Relaxed crystal structures

CsRbPdC2 (P3m1), relaxed in r2SCAN:
{"group": "P3m1", "cell": {"a": 5.543, "c": 5.274}, "sites": [["Pd", "1a", 0, 0, 0], ["C", "1a", 0, 0, 0.3784], ["C", "1a", 0, 0, 0.6178], ["Rb", "1b", "1/3", "2/3", 0.2894], ["Cs", "1c", "2/3", "1/3", 0.7296]]}

Cs4K2Pd3C6 (P31m), relaxed in r2SCAN:
{"group": "P31m", "cell": {"a": 9.547, "c": 5.274}, "sites": [["Pd", "3c", 0.3467, 0, 0], ["C", "3c", 0.3479, 0, 0.3782], ["C", "3c", 0.3455, 0, 0.6176], ["K", "2b", "1/3", "2/3", 0.2886], ["Cs", "1a", 0, 0, 0.2613], ["Cs", "3c", 0.6725, 0, 0.725]]}

CsNaPdC2 (Pmm2), relaxed in r2SCAN:
{"group": "Pmm2", "cell": {"a": 4.658, "b": 5.365, "c": 5.267}, "sites": [["Pd", "1a", 0, 0, 0], ["C", "1a", 0, 0, 0.3801], ["C", "1a", 0, 0, 0.6197], ["Na", "1c", 0.5, 0, 0.3262], ["Cs", "1d", 0.5, 0.5, 0.7824]]}

RbKPdC2 (P3m1), relaxed in r2SCAN:
{"group": "P3m1", "cell": {"a": 5.262, "c": 5.263}, "sites": [["Pd", "1a", 0, 0, 0], ["C", "1a", 0, 0, 0.3789], ["C", "1a", 0, 0, 0.6187], ["K", "1b", "1/3", "2/3", 0.2764], ["Rb", "1c", "2/3", "1/3", 0.711]]}
